Relaxed surfaces of AlNbO3 (P-6m2)

Miller indices refer to the conventional cell with roughly a = 3.0 Å, c = 6.4 Å. A slab's termination, or an adsorbate's site, needn't be the most stable one. Unless it was free, the lattice is the bulk crystal's, which may come from another functional.

A (0001) slab (2 Al, 2 Nb and 6 O atoms), relaxed in r2SCAN with the first 4 atoms held:
10
Lattice="3.0289 0 0 -1.5144 2.6231 0 0 0 25.6182" pbc="T T F"
Al 0 0 11.842
O 1.514 0.874 11.842
O 0 0 13.776
Nb 0 1.749 15.035
O 0 0 7.535
Nb 0 1.749 8.644
O 0 0 9.943
O 0 0 16.371
Al 0 0 18.15
O 1.514 0.874 18.612

A (0001) slab (4 Al, 4 Nb and 12 O atoms), relaxed in r2SCAN:
20
Lattice="3.0289 0 0 0 5.2461 0 0 0 27.5517" pbc="T T F"
O 1.514 0.721 6.924
Al 0 0.637 7.645
O 0 5.197 9.269
O 1.514 2.529 9.362
Nb 0 1.709 10.603
Nb 1.514 4.277 10.559
O 0 5.161 11.82
O 1.514 2.577 11.864
Al 0 5.18 13.745
O 1.514 0.808 13.754
Al 1.514 2.556 13.807
O 0 3.431 13.797
O 1.514 2.538 15.732
O 0 5.2 15.688
Nb 1.514 4.332 16.949
Nb 0 1.654 16.993
O 0 5.152 18.19
O 1.514 2.574 18.283
Al 1.514 3.26 19.906
O 0 3.344 20.627

A (10-13) slab (7 Al, 7 Nb and 21 O atoms), relaxed in r2SCAN with the first 14 atoms held:
35
Lattice="3.0289 0 0 1.5144 10.1343 0 0 0 26.653" pbc="T T F"
O 1.514 0.769 10.999
O 3.029 2.666 11.949
Nb 3.029 7.394 12.225
O 3.029 5.242 12.349
Al 1.514 1.987 12.5
O 1.514 8.866 12.652
O 1.514 0.629 13.602
Nb 1.514 5.357 13.877
O 1.514 3.205 14.001
Al 1.514 10.085 14.153
O 3.029 6.829 14.304
O 1.514 8.727 15.255
Nb 3.029 3.32 15.53
O 3.029 1.169 15.654
O 3.029 0.855 7.559
O 3.029 6.26 8.516
Nb 1.514 1.137 8.735
Al 1.514 6.15 9.223
O 3.029 9.309 9.2
O 3.029 2.491 9.306
O 1.514 4.593 10.19
Al 3.029 3.796 10.535
Nb 1.514 9.421 10.621
O 1.514 7.298 10.714
Al 3.029 8.033 15.807
O 1.514 4.786 15.967
O 3.029 6.741 17.119
Nb 1.514 1.337 17.159
O 3.029 9.31 17.281
Al 1.514 5.824 17.371
O 3.029 2.822 17.642
Nb 1.514 9.656 18.735
O 1.514 4.847 18.809
O 1.514 0.839 19.164
Al 3.029 3.787 19.23

A (11-20) slab (7 Al, 7 Nb and 21 O atoms), relaxed in r2SCAN:
35
Lattice="5.2461 0 0 0 6.3859 0 0 0 23.8666" pbc="T T F"
O 0.85 1.568 6.713
O 0.85 4.818 6.713
Al 0.181 0 7.241
Nb 1.442 3.193 7.455
O 3.754 0 7.555
Al 2.621 0 8.828
O 0.858 0 8.921
O 2.506 1.981 8.983
Nb 4.138 3.193 9
O 2.506 4.404 8.983
O 3.366 0 10.44
Al 5.12 0 10.37
O 5.052 1.945 10.412
Nb 1.56 3.193 10.438
O 5.052 4.441 10.412
O 0.705 0 11.933
Al 2.467 0 11.933
O 2.431 1.947 11.933
Nb 4.176 3.193 11.933
O 2.431 4.439 11.933
O 3.366 0 13.427
Nb 1.56 3.193 13.429
Al 5.12 0 13.497
O 5.052 1.945 13.454
O 5.052 4.441 13.454
O 0.858 0 14.946
O 2.506 1.981 14.884
Nb 4.138 3.193 14.867
O 2.506 4.404 14.884
Al 2.621 0 15.039
O 3.754 0 16.312
Nb 1.442 3.193 16.412
Al 0.181 0 16.626
O 0.85 1.568 17.154
O 0.85 4.818 17.154

A (10-12) slab (12 Al, 12 Nb and 36 O atoms), relaxed in r2SCAN with the first 24 atoms held:
60
Lattice="6.0577 0 0 0 8.2645 0 0 0 26.9409" pbc="T T F"
O 0 6.428 11.444
O 3.029 6.428 11.444
O 0 3.824 11.568
O 3.029 3.824 11.568
Al 1.514 3.269 12.243
Al 4.543 3.269 12.243
Nb 1.514 6.846 12.919
Nb 4.543 6.846 12.919
O 0 0.11 13.043
O 3.029 0.11 13.043
O 1.514 4.763 13.47
O 4.543 4.763 13.47
O 1.514 2.159 13.594
O 4.543 2.159 13.594
Al 0 1.604 14.27
Al 3.029 1.604 14.27
Nb 0 5.181 14.946
Nb 3.029 5.181 14.946
O 1.514 6.709 15.069
O 4.543 6.709 15.069
O 0 3.098 15.497
O 3.029 3.098 15.497
O 0 0.494 15.621
O 3.029 0.494 15.621
O 0 6.594 7.447
O 3.029 6.883 7.462
O 0 1.303 7.7
Al 1.507 6.706 8.184
Al 4.55 6.706 8.184
Nb 1.407 1.804 8.945
Nb 4.651 1.804 8.945
O 3.029 3.159 8.925
O 0 3.274 9.179
O 1.538 5.394 9.436
O 4.52 5.394 9.436
O 1.483 8.057 9.469
O 4.575 8.057 9.469
Al 3.029 4.67 9.968
Al 0 4.88 10.117
Nb 0 0.197 10.948
Nb 3.029 0.185 10.919
O 1.518 1.729 11.033
O 4.54 1.729 11.033
Al 1.517 8.152 16.295
Al 4.54 8.152 16.295
Nb 1.48 3.563 16.936
Nb 4.578 3.563 16.936
O 0 5.036 17.087
O 3.029 5.041 17.122
O 1.497 1.484 17.456
O 4.56 1.484 17.456
O 1.543 7.174 17.779
O 4.515 7.174 17.779
Al 3.029 6.311 18.443
Al 0 6.965 18.699
Nb 3.029 2.043 18.776
Nb 0 1.951 18.874
O 1.508 3.33 19.083
O 4.549 3.33 19.083
O 0 0.197 19.654

A (10-12) slab (12 Al, 12 Nb and 36 O atoms), relaxed in r2SCAN with the first 24 atoms held:
60
Lattice="6.0577 0 0 0 8.2645 0 0 0 26.9409" pbc="T T F"
O 0 6.428 11.444
O 3.029 6.428 11.444
O 0 3.824 11.568
O 3.029 3.824 11.568
Al 1.514 3.269 12.243
Al 4.543 3.269 12.243
Nb 1.514 6.846 12.919
Nb 4.543 6.846 12.919
O 0 0.11 13.043
O 3.029 0.11 13.043
O 1.514 4.763 13.47
O 4.543 4.763 13.47
O 1.514 2.159 13.594
O 4.543 2.159 13.594
Al 0 1.604 14.27
Al 3.029 1.604 14.27
Nb 0 5.181 14.946
Nb 3.029 5.181 14.946
O 1.514 6.709 15.069
O 4.543 6.709 15.069
O 0 3.098 15.497
O 3.029 3.098 15.497
O 0 0.494 15.621
O 3.029 0.494 15.621
O 0 6.591 7.448
O 3.029 6.876 7.462
O 0 1.3 7.699
Al 1.507 6.704 8.184
Al 4.55 6.704 8.184
Nb 1.409 1.802 8.943
Nb 4.649 1.802 8.943
O 3.029 3.159 8.927
O 0 3.272 9.176
O 1.538 5.393 9.437
O 4.52 5.393 9.437
O 1.483 8.055 9.469
O 4.575 8.055 9.469
Al 3.029 4.668 9.966
Al 0 4.875 10.113
Nb 0 0.197 10.947
Nb 3.029 0.185 10.918
O 1.518 1.728 11.033
O 4.539 1.728 11.033
Al 1.519 8.151 16.286
Al 4.539 8.151 16.286
Nb 1.476 3.557 16.945
Nb 4.582 3.557 16.945
O 3.029 5.028 17.124
O 0 5.051 17.129
O 1.492 1.47 17.442
O 4.566 1.47 17.442
O 1.557 7.161 17.756
O 4.501 7.161 17.756
Al 3.029 6.302 18.444
Al 0 6.887 18.614
Nb 3.029 2.052 18.755
Nb 0 1.873 18.879
O 1.496 3.298 19.099
O 4.562 3.298 19.099
O 0 0.112 19.617
